Relaxed structures: C2/m Al2O3(100) on I-42d ZnCN2(100)

3 cells of Al2O3(100) on 1 of ZnCN2(100), with [001] along [001]; the film is strained by −0.2% and −2.9% in the plane and +1.8% along its normal. The learned potential PET-MAD placed the film on the substrate, for up to three pairs of terminations. DFT then relaxed up to 6 Å on each side of the interface, with the rest of the substrate held and the rest of the film rigid, and the same atoms of each slab alone.

The interface (48 Al, 20 C, 40 N, 72 O and 20 Zn atoms), relaxed in r2SCAN+rVV10:
200
Lattice="5.4492 0 0 0 8.6927 0 0 0 60.48" pbc="T T F"
N 1.839 4.69 7.35
C 0.747 4.885 7.782
Zn 3.452 4.082 8.103
N 5.048 5.148 8.212
N 3.368 2.524 9.209
C 2.213 2.099 9.446
N 1.129 1.661 9.663
Zn 4.955 6.158 9.832
Zn 4.859 2.085 10.359
N 3.218 6.002 10.646
C 2.121 6.527 10.597
N 1.005 7.024 10.645
N 5.037 3.784 11.6
N 4.534 0.599 11.694
C 0.687 3.777 12.136
C 3.432 0.566 12.215
Zn 3.415 4.7 12.241
Zn 0.716 8.321 12.188
N 2.33 0.595 12.741
N 1.787 3.708 12.663
N 3.653 6.011 13.73
N 0.433 7.028 13.73
C 4.768 6.519 13.767
Zn 2.043 2.173 13.954
Zn 2.043 6.519 14.744
C 4.768 2.173 14.931
N 0.433 1.665 14.967
N 3.653 2.682 14.967
N 1.796 4.965 16.013
N 2.291 8.074 16.013
Zn 0.681 0.395 16.522
Zn 3.406 3.951 16.522
C 0.681 4.928 16.522
C 3.406 8.111 16.522
N 5.016 4.965 17.03
N 4.52 8.074 17.03
N 0.929 1.665 18.077
C 2.043 2.173 18.113
N 3.158 2.682 18.077
Zn 4.768 6.519 18.3
Zn 4.768 2.173 19.09
N 3.158 6.011 19.313
C 2.043 6.519 19.277
N 0.929 7.028 19.313
N 4.52 0.618 20.36
N 5.016 3.728 20.36
C 3.406 0.582 20.868
C 0.681 3.764 20.868
Zn 3.406 4.741 20.868
Zn 0.681 8.298 20.868
N 2.291 0.618 21.377
N 1.796 3.728 21.377
N 3.653 6.011 22.423
N 0.433 7.028 22.423
C 4.768 6.519 22.459
Zn 2.043 2.173 22.647
Zn 2.043 6.519 23.436
C 4.768 2.173 23.623
N 0.433 1.665 23.66
N 3.653 2.682 23.66
N 1.753 4.977 24.706
N 2.353 8.095 24.657
Zn 3.387 4.003 25.145
Zn 0.727 0.359 25.207
C 3.46 8.094 25.185
C 0.659 4.907 25.251
N 4.569 8.036 25.694
N 5.017 4.899 25.81
N 0.96 1.679 26.733
N 3.185 2.681 26.706
C 2.083 2.169 26.772
Zn 4.921 6.604 27.1
Zn 4.913 2.643 27.498
N 1.202 6.978 27.779
C 2.305 6.614 28.044
N 3.478 6.283 28.341
N 5.302 3.746 29.012
C 1.03 3.744 29.382
Zn 3.782 4.852 29.604
N 2.165 3.689 29.791
O 3.539 5.131 31.641
O 3.433 7.968 31.745
O 0.997 2.115 31.807
O 3.441 2.127 31.764
Al 2.206 3.561 31.822
O 1.062 5.12 31.823
O 1.021 7.967 31.776
Al 2.227 0.714 32.003
Al 2.231 6.558 32.008
Al 4.933 2.156 32.682
Al 4.992 5.087 32.694
Al 4.944 7.974 32.655
O 4.922 0.709 33.693
O 2.278 3.628 33.73
O 4.926 3.627 33.666
O 4.93 6.534 33.685
O 2.26 0.709 33.823
O 2.287 6.521 33.816
Al 2.237 2.191 34.74
Al 2.238 5.049 34.751
Al 2.237 7.965 34.804
Al 5.036 0.725 35.574
O 0.734 2.182 35.602
Al 5.029 3.621 35.571
O 0.731 5.066 35.601
Al 5.033 6.52 35.579
O 0.73 7.964 35.637
O 3.7 2.18 35.745
O 3.701 5.063 35.749
O 3.709 7.965 35.768
O 4.856 0.727 37.521
O 4.856 3.624 37.521
O 4.856 6.522 37.521
O 2.369 0.718 37.673
Al 3.52 2.168 37.692
O 2.369 3.616 37.673
Al 3.52 5.065 37.692
O 2.369 6.513 37.673
Al 3.52 7.963 37.692
Al 0.865 0.714 38.536
Al 0.865 3.612 38.536
Al 0.865 6.509 38.536
O 0.823 2.163 39.522
O 0.823 5.061 39.522
O 0.823 7.958 39.522
O 3.658 2.176 39.564
O 3.658 5.074 39.564
O 3.658 7.971 39.564
Al 3.618 0.728 40.55
Al 3.618 3.626 40.55
Al 3.618 6.523 40.55
O 2.112 0.722 41.41
Al 0.962 2.171 41.394
O 2.112 3.62 41.41
Al 0.962 5.068 41.394
O 2.112 6.518 41.41
Al 0.962 7.966 41.394
O 5.075 0.718 41.564
O 5.075 3.615 41.564
O 5.075 6.513 41.564
O 0.791 2.175 43.327
O 0.791 5.073 43.327
O 0.791 7.97 43.327
Al 4.905 0.719 43.497
O 3.753 2.167 43.478
Al 4.905 3.617 43.497
O 3.753 5.064 43.478
Al 4.905 6.514 43.497
O 3.753 7.962 43.478
Al 2.249 2.163 44.341
Al 2.249 5.061 44.341
Al 2.249 7.958 44.341
O 2.207 0.715 45.327
O 2.207 3.612 45.327
O 2.207 6.51 45.327
O 5.042 0.727 45.37
O 5.042 3.625 45.37
O 5.042 6.522 45.37
Al 5.002 2.177 46.356
Al 5.002 5.074 46.356
Al 5.002 7.972 46.356
Al 2.346 0.722 47.2
O 3.496 2.171 47.216
Al 2.346 3.619 47.2
O 3.496 5.069 47.216
Al 2.346 6.517 47.2
O 3.496 7.966 47.216
O 1.01 2.167 47.37
O 1.01 5.064 47.37
O 1.01 7.962 47.37
O 2.162 0.717 49.126
O 2.162 3.614 49.126
O 2.162 6.512 49.126
O 5.14 0.715 49.252
Al 0.835 2.164 49.321
O 5.14 3.613 49.252
Al 0.835 5.062 49.321
O 5.14 6.51 49.252
Al 0.835 7.96 49.321
Al 3.635 0.716 50.095
Al 3.635 3.613 50.095
Al 3.635 6.511 50.095
O 3.602 2.165 51.066
O 3.602 5.062 51.066
O 3.602 7.96 51.066
O 0.93 2.165 51.218
O 0.93 5.062 51.218
O 0.93 7.96 51.218
Al 0.913 0.717 52.24
Al 0.913 3.614 52.24
Al 0.913 6.512 52.24
Al 3.627 2.167 52.889
Al 3.627 5.064 52.889
Al 3.627 7.962 52.889
O 2.431 0.718 53.142
O 4.83 0.717 53.117
O 2.431 3.615 53.142
O 4.83 3.615 53.117
O 2.431 6.513 53.142
O 4.83 6.512 53.117

The strained slab of C2/m Al2O3(100) alone (48 Al and 72 O atoms), relaxed in r2SCAN+rVV10:
120
Lattice="5.4492 0 0 0 8.6927 0 0 0 34.56" pbc="T T F"
O 2.162 0.113 6.605
O 5.207 0.113 6.58
O 2.162 3.011 6.605
O 5.207 3.011 6.58
O 2.162 5.908 6.605
O 5.207 5.908 6.58
Al 0.956 1.562 6.828
Al 0.956 4.459 6.828
Al 0.956 7.357 6.828
Al 3.691 0.113 7.482
Al 3.691 3.01 7.482
Al 3.691 5.908 7.482
O 3.71 1.562 8.501
O 3.71 4.459 8.5
O 3.71 7.357 8.501
O 0.933 1.562 8.651
O 0.933 4.459 8.651
O 0.933 7.357 8.652
Al 0.966 0.113 9.62
Al 0.966 3.011 9.62
Al 0.966 5.908 9.62
Al 3.617 1.562 10.402
Al 3.617 4.46 10.402
Al 3.617 7.357 10.402
O 2.473 0.113 10.458
O 2.473 3.011 10.458
O 2.473 5.909 10.458
O 4.943 0.112 10.591
O 4.943 3.01 10.591
O 4.943 5.907 10.591
O 3.79 1.564 12.357
O 3.79 4.462 12.357
O 3.79 7.36 12.357
Al 5.125 0.108 12.527
O 0.827 1.556 12.508
Al 5.125 3.006 12.527
O 0.827 4.454 12.508
Al 5.125 5.903 12.527
O 0.827 7.351 12.508
Al 2.332 1.552 13.371
Al 2.332 4.45 13.371
Al 2.332 7.347 13.371
O 2.373 0.104 14.357
O 4.988 0.116 14.4
O 2.373 3.001 14.357
O 4.988 3.014 14.4
O 2.373 5.899 14.357
O 4.988 5.912 14.4
Al 5.028 1.566 15.386
Al 5.028 4.463 15.386
Al 5.028 7.361 15.386
Al 2.235 0.111 16.23
O 1.084 1.56 16.246
Al 2.235 3.008 16.23
O 1.084 4.458 16.246
Al 2.235 5.906 16.23
O 1.084 7.355 16.246
O 3.57 1.556 16.4
O 3.57 4.453 16.4
O 3.57 7.351 16.4
O 2.405 0.116 18.162
O 2.405 3.013 18.162
O 2.405 5.911 18.162
O 4.892 0.107 18.314
Al 3.741 1.557 18.332
O 4.892 3.005 18.314
Al 3.741 4.454 18.332
O 4.892 5.902 18.314
Al 3.741 7.352 18.332
Al 0.947 0.103 19.177
Al 0.947 3.001 19.177
Al 0.947 5.898 19.177
O 0.989 1.552 20.162
O 3.604 1.565 20.205
O 0.989 4.45 20.162
O 3.604 4.463 20.205
O 0.989 7.348 20.162
O 3.604 7.36 20.205
Al 3.643 0.117 21.191
Al 3.643 3.014 21.191
Al 3.643 5.912 21.191
Al 0.85 1.56 22.035
Al 0.85 4.457 22.035
Al 0.85 7.355 22.035
O 5.149 0.112 22.051
O 5.149 3.009 22.051
O 5.149 5.907 22.051
O 2.186 0.107 22.205
O 2.186 3.004 22.205
O 2.186 5.902 22.205
O 1.034 1.554 23.962
O 1.034 4.452 23.962
O 1.034 7.35 23.962
O 3.506 1.553 24.087
O 3.506 4.451 24.087
O 3.506 7.348 24.087
Al 2.361 0.105 24.156
Al 2.361 3.002 24.156
Al 2.361 5.9 24.156
Al 5.011 1.554 24.931
Al 5.011 4.451 24.931
Al 5.011 7.349 24.931
O 5.044 0.105 25.901
O 5.044 3.003 25.901
O 5.044 5.9 25.901
O 2.266 0.105 26.054
O 2.266 3.003 26.054
O 2.266 5.9 26.054
Al 2.283 1.554 27.075
Al 2.283 4.452 27.075
Al 2.283 7.349 27.075
Al 5.019 0.107 27.724
Al 5.019 3.005 27.724
Al 5.019 5.902 27.724
O 0.765 1.556 27.977
O 3.815 1.555 27.952
O 0.765 4.453 27.977
O 3.815 4.453 27.952
O 0.765 7.351 27.977
O 3.815 7.35 27.952

The interface (48 Al, 20 C, 40 N, 72 O and 20 Zn atoms), relaxed in r2SCAN+rVV10:
200
Lattice="5.4492 0 0 0 8.6927 0 0 0 57.6" pbc="T T F"
N 0.304 1.459 6.64
C 4.766 2.172 6.628
N 3.779 2.885 6.658
Zn 2.032 2.195 6.798
N 2.441 0.159 7.793
N 1.641 4.176 7.795
C 0.643 4.594 8.337
C 3.441 8.445 8.337
Zn 0.622 0.336 8.428
Zn 3.465 4.012 8.447
N 5.055 4.994 8.861
N 4.485 8.055 8.859
N 0.913 1.716 9.921
N 3.174 2.633 9.929
C 2.043 2.175 9.967
Zn 4.767 6.527 10.094
Zn 4.771 2.173 10.961
N 3.147 5.99 11.113
C 2.044 6.518 11.088
N 0.941 7.046 11.118
N 4.52 0.618 12.187
N 5.016 3.728 12.187
C 3.406 0.582 12.696
C 0.681 3.764 12.696
Zn 3.406 4.741 12.696
Zn 0.681 8.298 12.696
N 2.291 0.618 13.204
N 1.796 3.728 13.204
N 3.653 6.011 14.251
C 4.768 6.519 14.287
N 0.433 7.028 14.251
Zn 2.043 2.173 14.474
Zn 2.043 6.519 15.264
N 0.433 1.665 15.487
C 4.768 2.173 15.451
N 3.653 2.682 15.487
N 1.796 4.965 16.534
N 2.291 8.074 16.534
Zn 0.681 0.395 17.042
Zn 3.406 3.951 17.042
C 0.681 4.928 17.042
C 3.406 8.111 17.042
N 5.016 4.965 17.551
N 4.52 8.074 17.551
N 0.929 1.665 18.597
C 2.043 2.173 18.633
N 3.158 2.682 18.597
Zn 4.768 6.519 18.82
Zn 4.768 2.173 19.61
N 3.158 6.011 19.834
C 2.043 6.519 19.798
N 0.929 7.028 19.834
N 4.52 0.618 20.88
N 5.016 3.728 20.88
C 3.406 0.582 21.389
C 0.681 3.764 21.389
Zn 3.406 4.741 21.389
Zn 0.681 8.298 21.389
N 2.291 0.618 21.897
N 1.796 3.728 21.897
N 3.67 5.992 23
C 4.777 6.525 23.007
N 0.428 7.055 22.952
Zn 2.095 2.156 23.154
N 3.802 2.741 23.933
Zn 2.071 6.702 23.987
C 4.897 2.216 24.091
N 0.553 1.742 24.312
N 1.815 5.096 25.215
Zn 3.463 4.113 25.321
N 2.394 8.165 25.251
Zn 0.76 0.328 25.813
C 0.766 4.8 25.757
C 3.53 8.156 25.77
N 5.153 4.516 26.301
N 4.623 8.091 26.259
N 3.17 2.602 26.84
C 2.124 2.141 27.188
N 1.03 1.638 27.521
Zn 4.954 2.93 27.486
O 5.118 3.095 29.493
O 2.204 0.077 29.611
O 5.213 0.099 29.587
Al 0.997 1.511 29.634
O 2.178 5.92 29.599
O 5.217 5.923 29.584
O 2.124 3.07 29.66
Al 0.967 7.366 29.807
Al 0.97 4.523 29.853
Al 3.715 0.113 30.492
Al 3.649 3.042 30.525
Al 3.703 5.933 30.478
O 3.718 1.579 31.489
O 3.711 4.492 31.51
O 3.723 7.363 31.512
O 0.921 1.583 31.555
O 0.941 7.359 31.637
O 0.911 4.479 31.654
Al 0.96 0.146 32.558
Al 0.959 3.001 32.578
Al 0.96 5.928 32.628
O 2.461 0.137 33.428
Al 3.617 1.574 33.392
O 2.466 3.02 33.428
Al 3.612 4.476 33.402
Al 3.61 7.375 33.394
O 2.467 5.923 33.463
O 4.947 0.134 33.569
O 4.944 3.018 33.574
O 4.937 5.923 33.592
O 3.79 1.58 35.345
O 3.79 4.478 35.345
O 3.79 7.375 35.345
Al 5.125 0.124 35.515
O 0.827 1.572 35.496
Al 5.125 3.021 35.515
O 0.827 4.469 35.496
Al 5.125 5.919 35.515
O 0.827 7.367 35.496
Al 2.332 1.568 36.359
Al 2.332 4.465 36.359
Al 2.332 7.363 36.359
O 2.374 0.119 37.345
O 2.374 3.017 37.345
O 2.374 5.914 37.345
O 4.988 0.132 37.388
O 4.988 3.03 37.388
O 4.988 5.927 37.388
Al 5.028 1.581 38.374
Al 5.028 4.479 38.374
Al 5.028 7.377 38.374
Al 2.235 0.126 39.217
O 1.085 1.576 39.233
Al 2.235 3.024 39.217
O 1.085 4.473 39.233
Al 2.235 5.922 39.217
O 1.085 7.371 39.233
O 3.57 1.571 39.388
O 3.57 4.469 39.388
O 3.57 7.366 39.388
O 2.405 0.131 41.15
O 2.405 3.029 41.15
O 2.405 5.926 41.15
O 4.892 0.123 41.302
Al 3.741 1.573 41.32
O 4.892 3.02 41.302
Al 3.741 4.47 41.32
O 4.892 5.918 41.302
Al 3.741 7.368 41.32
Al 0.947 0.119 42.165
Al 0.947 3.016 42.165
Al 0.947 5.914 42.165
O 0.989 1.568 43.15
O 3.604 1.581 43.193
O 0.989 4.466 43.15
O 3.604 4.478 43.193
O 0.989 7.363 43.15
O 3.604 7.376 43.193
Al 3.643 0.133 44.179
Al 3.643 3.03 44.179
Al 3.643 5.928 44.179
O 5.149 0.127 45.039
Al 0.85 1.575 45.023
O 5.149 3.025 45.039
Al 0.85 4.473 45.023
O 5.149 5.922 45.039
Al 0.85 7.37 45.023
O 2.186 0.122 45.193
O 2.186 3.02 45.193
O 2.186 5.918 45.193
O 1.034 1.57 46.949
O 1.034 4.468 46.949
O 1.034 7.365 46.949
Al 2.361 0.12 47.144
O 3.506 1.569 47.075
Al 2.361 3.018 47.144
O 3.506 4.466 47.075
Al 2.361 5.915 47.144
O 3.506 7.364 47.075
Al 5.011 1.569 47.919
Al 5.011 4.467 47.919
Al 5.011 7.364 47.919
O 5.044 0.121 48.889
O 5.044 3.018 48.889
O 5.044 5.916 48.889
O 2.266 0.121 49.042
O 2.266 3.018 49.042
O 2.266 5.916 49.042
Al 2.284 1.57 50.063
Al 2.284 4.468 50.063
Al 2.284 7.365 50.063
Al 5.019 0.123 50.712
Al 5.019 3.02 50.712
Al 5.019 5.918 50.712
O 3.815 1.571 50.94
O 3.815 4.468 50.94
O 3.815 7.366 50.94
O 0.765 1.571 50.965
O 0.765 4.469 50.965
O 0.765 7.366 50.965
